Relaxed structures: Im-3m Ta(110) on I-42d CuInS2(101)

9 cells of Ta(110) on 2 of CuInS2(101), with [1-13] along [010]; the film is strained by +1.7% and −3.0% in the plane and +0.6% along its normal. The learned potential PET-MAD placed the film on the substrate, for up to three pairs of terminations. DFT then relaxed up to 6 Å on each side of the interface, with the rest of the substrate held and the rest of the film rigid, and the same atoms of each slab alone.

The interface (Cu20In20S40Ta45), relaxed in r2SCAN+rVV10:
125
Lattice="5.4971 0 0 0 12.3887 0 0 0 48" pbc="T T F"
S 1.353 5.666 6.816
S 4.101 11.86 6.816
S 4.359 3.288 8.017
S 1.611 9.483 8.017
In 3.139 1.217 8.1
In 0.39 7.411 8.1
In 2.766 5.019 8.681
In 0.017 11.214 8.681
S 1.266 0.827 9.598
S 4.014 7.021 9.598
Cu 5.394 2.672 9.956
Cu 2.646 8.867 9.956
S 1.237 4.461 10.6
S 3.985 10.655 10.6
Cu 2.767 0.115 11.202
Cu 0.018 6.309 11.202
S 4.109 1.922 11.712
S 1.361 8.117 11.712
In 2.748 3.852 12.46
In 0 10.046 12.46
S 4.282 5.705 13.076
S 1.534 11.899 13.076
In 0 1.364 13.691
In 2.748 7.559 13.691
S 1.374 3.289 14.45
S 4.123 9.483 14.45
Cu 0 5.071 14.923
Cu 2.748 11.266 14.923
S 3.963 0.73 15.539
S 1.215 6.925 15.539
Cu 2.748 2.584 16.155
Cu 0 8.778 16.155
S 4.123 4.367 16.627
S 1.374 10.561 16.627
In 0 0.097 17.386
In 2.748 6.291 17.386
S 1.534 1.95 18.002
S 4.282 8.144 18.002
In 0 3.803 18.618
In 2.748 9.998 18.618
S 1.374 5.728 19.377
S 4.123 11.922 19.377
Cu 2.748 1.316 19.849
Cu 0 7.51 19.849
S 3.963 3.17 20.465
S 1.215 9.364 20.465
Cu 2.748 5.023 21.081
Cu 0 11.217 21.081
S 1.374 0.611 21.554
S 4.123 6.806 21.554
In 0 2.536 22.312
In 2.748 8.73 22.312
S 1.534 4.389 22.928
S 4.282 10.584 22.928
In 2.748 0.048 23.544
In 0 6.243 23.544
S 4.123 1.972 24.303
S 1.374 8.167 24.303
Cu 2.748 3.755 24.776
Cu 0 9.95 24.776
S 3.963 5.609 25.392
S 1.215 11.803 25.392
Cu 0.061 1.247 25.965
Cu 2.86 7.556 25.986
S 1.352 3.044 26.384
S 4.052 9.384 26.639
In 5.376 4.805 27.337
S 4.125 0.658 27.63
In 2.307 11.178 27.621
In 3.34 2.977 27.816
S 1.483 6.734 27.831
In 4.763 8.095 28.674
Cu 0.274 5.846 29.831
Cu 2.716 6.687 29.821
Cu 3.866 0.61 29.877
Cu 1.388 12.01 29.907
S 0.601 1.924 30.157
S 3.21 3.818 30.333
S 1.886 9.017 30.266
S 4.678 10.703 30.257
Ta 2.347 1.689 31.909
Ta 4.165 5.817 31.924
Ta 3.653 8.542 31.902
Ta 5.398 0.292 32.032
Ta 4.824 3.039 31.954
Ta 1.617 4.549 31.963
Ta 1.142 7.221 32.004
Ta 2.987 11.341 31.975
Ta 0.594 9.977 32.074
Ta 3.878 1.036 34.313
Ta 0.839 2.397 34.304
Ta 3.256 3.782 34.324
Ta 0.197 5.157 34.301
Ta 2.672 6.513 34.301
Ta 5.108 7.901 34.306
Ta 4.5 10.657 34.341
Ta 1.461 12.027 34.335
Ta 2.084 9.252 34.355
Ta 5.42 0.345 36.636
Ta 2.366 1.722 36.636
Ta 4.81 3.098 36.636
Ta 1.756 4.475 36.636
Ta 4.199 5.851 36.636
Ta 1.145 7.228 36.636
Ta 3.588 8.604 36.636
Ta 0.534 9.981 36.636
Ta 2.977 11.357 36.636
Ta 3.893 1.032 39.008
Ta 0.839 2.409 39.008
Ta 3.282 3.786 39.008
Ta 0.228 5.162 39.008
Ta 2.671 6.539 39.008
Ta 5.114 7.915 39.008
Ta 2.061 9.291 39.008
Ta 4.504 10.668 39.008
Ta 1.45 12.045 39.008
Ta 5.419 0.348 41.222
Ta 2.365 1.725 41.222
Ta 4.808 3.101 41.222
Ta 1.754 4.478 41.222
Ta 4.197 5.854 41.222
Ta 1.143 7.231 41.222
Ta 3.586 8.607 41.222
Ta 0.532 9.984 41.222
Ta 2.976 11.361 41.222

The strained slab of Im-3m Ta(110) alone (Ta45), relaxed in r2SCAN+rVV10:
45
Lattice="5.4971 0 0 0 12.3887 0 0 0 22.4" pbc="T T F"
Ta 5.397 0.349 6.615
Ta 2.343 1.726 6.615
Ta 4.786 3.102 6.615
Ta 1.732 4.479 6.615
Ta 4.176 5.855 6.615
Ta 1.121 7.232 6.615
Ta 3.565 8.608 6.615
Ta 0.511 9.985 6.615
Ta 2.954 11.361 6.615
Ta 3.87 1.036 8.86
Ta 0.816 2.413 8.86
Ta 3.259 3.79 8.86
Ta 0.205 5.166 8.861
Ta 2.648 6.543 8.86
Ta 5.091 7.919 8.86
Ta 2.037 9.296 8.86
Ta 4.481 10.672 8.86
Ta 1.427 12.049 8.86
Ta 5.396 0.346 11.2
Ta 2.342 1.723 11.2
Ta 4.786 3.1 11.2
Ta 1.732 4.476 11.2
Ta 4.175 5.853 11.2
Ta 1.121 7.229 11.2
Ta 3.564 8.606 11.2
Ta 0.51 9.982 11.2
Ta 2.953 11.359 11.2
Ta 3.869 1.034 13.572
Ta 0.815 2.41 13.572
Ta 3.258 3.787 13.572
Ta 0.204 5.163 13.572
Ta 2.647 6.54 13.572
Ta 5.091 7.916 13.572
Ta 2.037 9.293 13.572
Ta 4.48 10.669 13.572
Ta 1.426 12.046 13.572
Ta 5.395 0.35 15.786
Ta 2.341 1.726 15.786
Ta 4.784 3.103 15.786
Ta 1.73 4.479 15.786
Ta 4.173 5.856 15.786
Ta 1.119 7.232 15.786
Ta 3.562 8.609 15.786
Ta 0.508 9.985 15.786
Ta 2.952 11.362 15.786

The interface (Cu20In20S40Ta45), relaxed in r2SCAN+rVV10:
125
Lattice="5.4971 0 0 0 12.3887 0 0 0 48" pbc="T T F"
S 1.465 2.058 6.698
S 4.213 8.253 6.698
Cu 5.491 0.662 7.335
Cu 2.743 6.857 7.335
Cu 0.31 3.42 7.986
Cu 3.058 9.614 7.986
S 1.242 5.568 8.166
S 3.99 11.762 8.166
In 2.645 1.441 8.746
In 5.393 7.635 8.746
S 4.224 3.237 9.53
S 1.476 9.432 9.53
In 2.75 5.154 10.115
In 0.001 11.348 10.115
S 1.394 0.859 10.854
S 4.143 7.053 10.854
Cu 0.013 2.629 11.337
Cu 2.761 8.823 11.337
S 1.215 4.486 11.948
S 3.963 10.68 11.948
Cu 2.748 0.145 12.564
Cu 0 6.339 12.564
S 4.123 1.927 13.037
S 1.374 8.122 13.037
In 2.748 3.852 13.796
In 0 10.046 13.796
S 4.282 5.705 14.411
S 1.534 11.899 14.411
In 0 1.364 15.027
In 2.748 7.559 15.027
S 1.374 3.289 15.786
S 4.123 9.483 15.786
Cu 0 5.071 16.259
Cu 2.748 11.266 16.259
S 3.963 0.73 16.875
S 1.215 6.925 16.875
Cu 2.748 2.584 17.49
Cu 0 8.778 17.49
S 4.123 4.367 17.963
S 1.374 10.561 17.963
In 0 0.097 18.722
In 2.748 6.291 18.722
S 1.534 1.95 19.338
S 4.282 8.144 19.338
In 0 3.803 19.953
In 2.748 9.998 19.953
S 1.374 5.728 20.712
S 4.123 11.922 20.712
Cu 2.748 1.316 21.185
Cu 0 7.51 21.185
S 3.963 3.17 21.801
S 1.215 9.364 21.801
Cu 2.748 5.023 22.417
Cu 0 11.217 22.417
S 1.374 0.611 22.89
S 4.123 6.806 22.89
In 0 2.536 23.648
In 2.748 8.73 23.648
S 1.534 4.389 24.264
S 4.282 10.584 24.264
In 2.748 0.048 24.88
In 0 6.243 24.88
S 4.06 2.034 25.627
S 1.432 8.136 25.649
Cu 0.145 9.972 25.976
Cu 2.739 3.852 26.206
S 1.237 11.809 26.718
S 4.116 5.585 26.883
Cu 3.178 7.591 26.947
Cu 0.278 1.422 26.973
S 4.262 9.404 27.669
S 1.25 3.266 27.849
In 3.384 11.765 28.325
In 0.124 5.295 29.133
In 2.004 1.622 29.537
In 5.38 8.429 29.619
S 2.77 6.804 30.176
S 5.452 12.094 30.28
S 4.065 3.289 30.426
S 2.654 10.189 30.492
Ta 0.756 6.733 31.834
Ta 3.166 5.304 32.043
Ta 3.684 8.165 32.036
Ta 1.841 12.265 32.029
Ta 4.971 1.352 32.067
Ta 0.174 4.068 32.115
Ta 4.317 10.947 32.132
Ta 2.473 2.595 32.201
Ta 1.139 9.473 32.218
Ta 3.4 0.587 34.424
Ta 4.058 3.359 34.446
Ta 1.623 4.711 34.441
Ta 4.673 6.079 34.384
Ta 2.196 7.445 34.382
Ta 0.362 11.594 34.425
Ta 0.954 1.97 34.468
Ta 5.212 8.814 34.453
Ta 2.784 10.205 34.461
Ta 4.947 1.265 36.748
Ta 2.504 2.642 36.748
Ta 0.061 4.018 36.748
Ta 3.115 5.395 36.748
Ta 0.672 6.771 36.748
Ta 3.726 8.148 36.748
Ta 1.282 9.524 36.748
Ta 4.336 10.901 36.748
Ta 1.893 12.277 36.748
Ta 3.42 0.578 39.12
Ta 0.977 1.954 39.12
Ta 4.031 3.331 39.12
Ta 1.587 4.707 39.12
Ta 4.641 6.084 39.12
Ta 2.198 7.46 39.12
Ta 5.252 8.837 39.12
Ta 2.809 10.214 39.12
Ta 0.366 11.59 39.12
Ta 4.946 1.262 41.334
Ta 2.502 2.639 41.334
Ta 0.059 4.015 41.334
Ta 3.113 5.392 41.334
Ta 0.67 6.768 41.334
Ta 3.724 8.145 41.334
Ta 1.281 9.521 41.334
Ta 4.335 10.898 41.334
Ta 1.892 12.274 41.334
